Relaxed structures: R-3m Sb(0001) on P63/mmc Ta4AlC3(0001)

7 cells of Sb(0001) on 13 of Ta4AlC3(0001), with [5-4-10] along [7-5-20]; the film is strained by −1.8% and −1.8% in the plane and +2.4% along its normal. The learned potential PET-MAD placed the film on the substrate, for up to three pairs of terminations. DFT then relaxed up to 6 Å on each side of the interface, with the rest of the substrate held and the rest of the film rigid, and the same atoms of each slab alone.

The interface (Al13C39Sb56Ta52), relaxed in r2SCAN+rVV10:
160
Lattice="-3.1185 10.8026 0 -7.7961 -8.102 0 0 0 38.4" pbc="T T F"
Al -7.796 -4.505 6.534
Al -4.677 -4.505 6.534
Al -9.355 -1.805 6.534
Al -6.237 -1.805 6.534
Al -3.118 -1.805 6.534
Al -7.796 0.896 6.534
Al -4.677 0.896 6.534
Al -1.559 0.896 6.534
Al -9.355 3.597 6.534
Al -6.236 3.597 6.534
Al -3.118 3.597 6.534
Al -4.677 6.297 6.534
Al -3.118 8.998 6.534
Ta -6.241 -5.397 8.727
Ta -7.8 -2.697 8.727
Ta -4.681 -2.697 8.727
Ta -9.359 0.004 8.727
Ta -6.241 0.004 8.727
Ta -3.122 0.004 8.727
Ta -0.004 0.004 8.727
Ta -7.8 2.705 8.727
Ta -4.681 2.705 8.727
Ta -1.563 2.705 8.727
Ta -6.241 5.405 8.727
Ta -3.122 5.405 8.727
Ta -4.681 8.106 8.727
C -7.798 -6.301 9.921
C -6.239 -3.6 9.921
C -7.798 -0.899 9.921
C -4.68 -0.899 9.921
C -1.561 -0.899 9.921
C -9.357 1.801 9.921
C -6.239 1.801 9.921
C -3.12 1.801 9.921
C -7.798 4.502 9.921
C -4.68 4.502 9.921
C -1.561 4.502 9.921
C -6.239 7.203 9.921
C -3.12 7.203 9.921
Ta -7.797 -4.502 11.207
Ta -4.679 -4.502 11.207
Ta -9.357 -1.801 11.207
Ta -6.238 -1.801 11.207
Ta -3.12 -1.801 11.207
Ta -7.797 0.899 11.207
Ta -4.679 0.899 11.207
Ta -1.56 0.899 11.207
Ta -9.357 3.6 11.207
Ta -6.238 3.6 11.207
Ta -3.12 3.6 11.207
Ta -4.679 6.3 11.207
Ta -3.12 9.001 11.207
C -6.241 -5.4 12.531
C -7.796 -2.702 12.53
C -4.681 -2.705 12.529
C -9.355 -0.002 12.529
C -6.24 -0.009 12.528
C -3.117 -0.01 12.527
C -0.002 -0.003 12.53
C -7.804 2.701 12.526
C -4.677 2.696 12.519
C -1.553 2.698 12.528
C -6.242 5.404 12.525
C -3.112 5.403 12.527
C -4.676 8.1 12.529
Ta -7.793 -6.316 13.877
Ta -6.241 -3.606 13.882
Ta -7.805 -0.909 13.876
Ta -4.677 -0.915 13.87
Ta -1.554 -0.909 13.873
Ta -9.363 1.796 13.872
Ta -6.238 1.797 13.857
Ta -3.121 1.79 13.858
Ta -7.805 4.499 13.866
Ta -4.678 4.494 13.856
Ta -1.554 4.498 13.871
Ta -6.235 7.206 13.871
Ta -3.117 7.202 13.87
C -4.685 -4.496 15.149
C -7.801 0.9 15.146
C -4.683 0.896 15.136
C -6.236 3.594 15.134
C -3.125 3.591 15.13
C -4.677 6.299 15.149
C -7.792 -4.509 15.158
C -9.358 -1.815 15.169
C -6.247 -1.816 15.156
C -3.128 -1.802 15.173
C -1.559 0.885 15.159
C -9.357 3.6 15.173
C -3.121 8.998 15.191
Ta -9.343 -0.012 16.336
Ta -6.237 -0.016 16.296
Ta -3.13 -0.002 16.312
Ta -0.004 -0.001 16.346
Ta -7.796 2.696 16.301
Ta -4.679 2.691 16.299
Ta -1.569 2.699 16.296
Ta -6.253 5.398 16.287
Ta -3.13 5.383 16.304
Ta -4.691 8.092 16.328
Ta -6.242 -5.381 16.371
Ta -7.783 -2.725 16.394
Ta -4.711 -2.724 16.377
Sb -8.163 -5.032 18.747
Sb -2.001 -1.038 18.672
Sb -9.009 2.17 18.732
Sb -2.617 6.72 18.676
Sb -6.223 -1.228 18.76
Sb -7.082 5.995 18.822
Sb -4.587 2.655 19.055
Sb -8.28 -2.569 20.287
Sb -6.008 -6.145 20.398
Sb -4.086 -2.347 20.354
Sb -6.592 1.266 20.628
Sb -2.406 1.592 20.618
Sb -4.803 5.08 20.643
Sb -3.047 8.934 20.649
Sb -6.762 3.688 22.535
Sb -4.389 0.219 22.586
Sb -2.598 3.987 22.58
Sb -7.929 -7.555 22.714
Sb -6.139 -3.671 22.68
Sb -8.615 -0.193 22.709
Sb -5.026 7.521 22.715
Sb -8.159 -5.084 24.26
Sb -6.377 -1.226 24.26
Sb -2.144 -0.84 24.26
Sb -8.827 2.247 24.26
Sb -4.595 2.633 24.26
Sb -7.045 6.105 24.26
Sb -2.812 6.491 24.26
Sb -5.932 -6.112 26.573
Sb -8.382 -2.64 26.573
Sb -4.15 -2.254 26.573
Sb -6.6 1.218 26.573
Sb -2.368 1.604 26.573
Sb -4.818 5.076 26.573
Sb -3.036 8.935 26.573
Sb -7.939 -7.527 28.109
Sb -6.157 -3.669 28.109
Sb -8.607 -0.197 28.109
Sb -4.375 0.189 28.109
Sb -6.825 3.661 28.109
Sb -2.593 4.047 28.109
Sb -5.043 7.519 28.109
Sb -8.157 -5.077 30.498
Sb -6.375 -1.219 30.498
Sb -2.143 -0.834 30.498
Sb -8.826 2.253 30.498
Sb -4.593 2.639 30.498
Sb -7.044 6.111 30.498
Sb -2.812 6.497 30.498
Sb -5.932 -6.108 32.04
Sb -8.382 -2.635 32.04
Sb -4.15 -2.25 32.04
Sb -6.6 1.223 32.04
Sb -2.368 1.608 32.04
Sb -4.818 5.081 32.04
Sb -3.036 8.939 32.04

The strained slab of R-3m Sb(0001) alone (Sb56), relaxed in r2SCAN+rVV10:
56
Lattice="-3.1185 10.8026 0 -7.7961 -8.102 0 0 0 26.88" pbc="T T F"
Sb -8.114 -5.115 6.826
Sb -6.333 -1.256 6.826
Sb -2.101 -0.869 6.828
Sb -8.784 2.214 6.828
Sb -4.551 2.604 6.827
Sb -7.003 6.075 6.827
Sb -2.768 6.458 6.826
Sb -8.337 -2.67 8.365
Sb -4.106 -2.283 8.365
Sb -6.555 1.19 8.365
Sb -2.322 1.577 8.366
Sb -9.005 4.661 8.365
Sb -4.774 5.049 8.366
Sb -2.992 8.904 8.366
Sb -7.893 -7.56 10.744
Sb -6.112 -3.701 10.743
Sb -8.563 -0.23 10.743
Sb -4.329 0.158 10.743
Sb -6.78 3.629 10.743
Sb -2.549 4.016 10.744
Sb -4.998 7.487 10.743
Sb -8.117 -5.115 12.274
Sb -6.335 -1.257 12.274
Sb -2.103 -0.871 12.274
Sb -8.786 2.215 12.274
Sb -4.553 2.601 12.274
Sb -7.003 6.074 12.274
Sb -2.771 6.459 12.274
Sb -8.341 -2.671 14.588
Sb -4.109 -2.285 14.588
Sb -6.559 1.187 14.588
Sb -2.327 1.573 14.588
Sb -9.009 4.659 14.588
Sb -4.777 5.045 14.588
Sb -2.995 8.903 14.588
Sb -7.897 -7.559 16.124
Sb -6.115 -3.701 16.124
Sb -8.566 -0.228 16.124
Sb -4.333 0.158 16.124
Sb -6.784 3.63 16.124
Sb -2.551 4.016 16.124
Sb -5.002 7.488 16.124
Sb -8.116 -5.109 18.513
Sb -6.334 -1.251 18.513
Sb -2.102 -0.865 18.513
Sb -8.784 2.222 18.513
Sb -4.552 2.608 18.513
Sb -7.003 6.08 18.513
Sb -2.77 6.466 18.513
Sb -8.341 -2.667 20.054
Sb -4.109 -2.281 20.054
Sb -6.559 1.191 20.054
Sb -2.327 1.577 20.054
Sb -9.009 4.664 20.054
Sb -4.777 5.049 20.054
Sb -2.995 8.908 20.054

The interface (Al13C39Sb56Ta52), relaxed in r2SCAN+rVV10:
160
Lattice="-3.1185 10.8026 0 -7.7961 -8.102 0 0 0 38.4" pbc="T T F"
Ta -7.795 -8.098 6.559
Ta -6.236 -5.398 6.559
Ta -7.795 -2.697 6.559
Ta -4.676 -2.697 6.559
Ta -9.354 0.004 6.559
Ta -6.236 0.004 6.559
Ta -3.117 0.004 6.559
Ta -7.795 2.704 6.559
Ta -4.676 2.704 6.559
Ta -1.558 2.704 6.559
Ta -6.236 5.405 6.559
Ta -3.117 5.405 6.559
Ta -4.676 8.106 6.559
C -7.794 -4.498 7.76
C -4.675 -4.498 7.76
C -9.353 -1.797 7.76
C -6.234 -1.797 7.76
C -3.116 -1.797 7.76
C -7.794 0.903 7.76
C -4.675 0.903 7.76
C -1.557 0.903 7.76
C -9.353 3.604 7.76
C -6.234 3.604 7.76
C -3.116 3.604 7.76
C -4.675 6.305 7.76
C -3.116 9.005 7.76
Ta -7.792 -6.299 9.043
Ta -6.233 -3.599 9.043
Ta -7.792 -0.898 9.043
Ta -4.673 -0.898 9.043
Ta -1.555 -0.898 9.043
Ta -9.351 1.803 9.043
Ta -6.233 1.803 9.043
Ta -3.114 1.803 9.043
Ta -7.792 4.503 9.043
Ta -4.673 4.503 9.043
Ta -1.555 4.503 9.043
Ta -6.233 7.204 9.043
Ta -3.114 7.204 9.043
C -6.235 -5.402 10.368
C -7.794 -2.701 10.368
C -4.676 -2.701 10.368
C -9.353 0 10.368
C -6.235 0 10.368
C -3.116 0 10.368
C -10.912 2.7 10.368
C -7.794 2.7 10.368
C -4.676 2.7 10.368
C -1.557 2.7 10.368
C -6.235 5.401 10.368
C -3.116 5.401 10.368
C -4.676 8.102 10.368
Ta -7.793 -4.499 11.69
Ta -4.673 -4.503 11.689
Ta -9.354 -1.799 11.704
Ta -6.235 -1.8 11.691
Ta -3.11 -1.802 11.693
Ta -7.795 0.897 11.693
Ta -4.674 0.901 11.686
Ta -1.554 0.898 11.691
Ta -9.354 3.6 11.689
Ta -6.232 3.601 11.692
Ta -3.115 3.604 11.693
Ta -4.671 6.302 11.704
Ta -3.115 8.999 11.703
C -7.794 -6.306 12.963
C -6.237 -3.598 12.963
C -7.801 -0.898 12.973
C -4.675 -0.898 12.959
C -1.553 -0.908 12.976
C -9.354 1.794 12.976
C -6.229 1.8 12.959
C -3.116 1.798 12.96
C -7.787 4.503 12.963
C -4.667 4.505 12.975
C -1.559 4.507 12.975
C -6.226 7.201 12.975
C -3.114 7.202 12.993
Ta -6.231 -5.403 14.15
Ta -7.79 -2.7 14.182
Ta -4.676 -2.697 14.16
Ta -9.349 -0.003 14.215
Ta -6.233 0.006 14.161
Ta -3.119 -0.005 14.167
Ta -10.911 2.699 14.183
Ta -7.784 2.702 14.16
Ta -4.665 2.696 14.169
Ta -1.555 2.693 14.16
Ta -6.229 5.399 14.183
Ta -3.111 5.402 14.216
Ta -4.668 8.102 14.214
Al -7.751 0.934 16.349
Al -7.828 -4.537 16.358
Al -4.68 -4.449 16.36
Al -9.278 -1.863 16.399
Al -6.227 -1.781 16.358
Al -3.159 -1.787 16.352
Al -4.689 0.886 16.363
Al -1.576 0.885 16.368
Al -9.303 3.587 16.358
Al -6.209 3.587 16.364
Al -3.103 3.551 16.352
Al -4.765 6.274 16.396
Al -3.103 9.087 16.397
Sb -6.228 -5.4 18.443
Sb -4.673 -1.619 18.627
Sb -6.875 2.17 18.627
Sb -2.493 2.173 18.639
Sb -8.738 -1.937 19.117
Sb -5.122 5.839 19.106
Sb -3.311 9.642 19.097
Sb -4.69 0.904 20.05
Sb -6.471 -3.121 20.535
Sb -7.279 4.469 20.536
Sb -8.116 -6.698 20.553
Sb -8.855 0.547 20.582
Sb -2.919 4.693 20.578
Sb -5.376 8.291 20.57
Sb -3.13 7.224 22.572
Sb -8.47 -4.344 22.726
Sb -4.232 -3.985 22.737
Sb -6.683 -0.547 22.73
Sb -2.425 -0.079 22.734
Sb -9.148 2.978 22.735
Sb -4.952 3.373 22.736
Sb -6.245 -5.381 24.305
Sb -8.695 -1.908 24.305
Sb -4.463 -1.523 24.305
Sb -6.913 1.95 24.305
Sb -2.681 2.336 24.305
Sb -5.131 5.808 24.305
Sb -3.349 9.666 24.305
Sb -6.469 -2.937 26.619
Sb -8.919 0.536 26.619
Sb -4.687 0.921 26.619
Sb -0.455 1.307 26.619
Sb -7.137 4.394 26.619
Sb -2.905 4.779 26.619
Sb -5.355 8.252 26.619
Sb -8.475 -4.352 28.155
Sb -4.243 -3.966 28.155
Sb -6.693 -0.494 28.155
Sb -2.461 -0.108 28.155
Sb -9.143 2.978 28.155
Sb -4.911 3.364 28.155
Sb -3.129 7.222 28.155
Sb -6.244 -5.374 30.544
Sb -8.694 -1.902 30.544
Sb -4.462 -1.516 30.544
Sb -6.912 1.956 30.544
Sb -2.68 2.342 30.544
Sb -5.13 5.814 30.544
Sb -3.348 9.672 30.544
Sb -6.469 -2.933 32.086
Sb -8.919 0.54 32.086
Sb -4.687 0.926 32.086
Sb -0.454 1.311 32.086
Sb -7.137 4.398 32.086
Sb -2.905 4.784 32.086
Sb -5.355 8.256 32.086
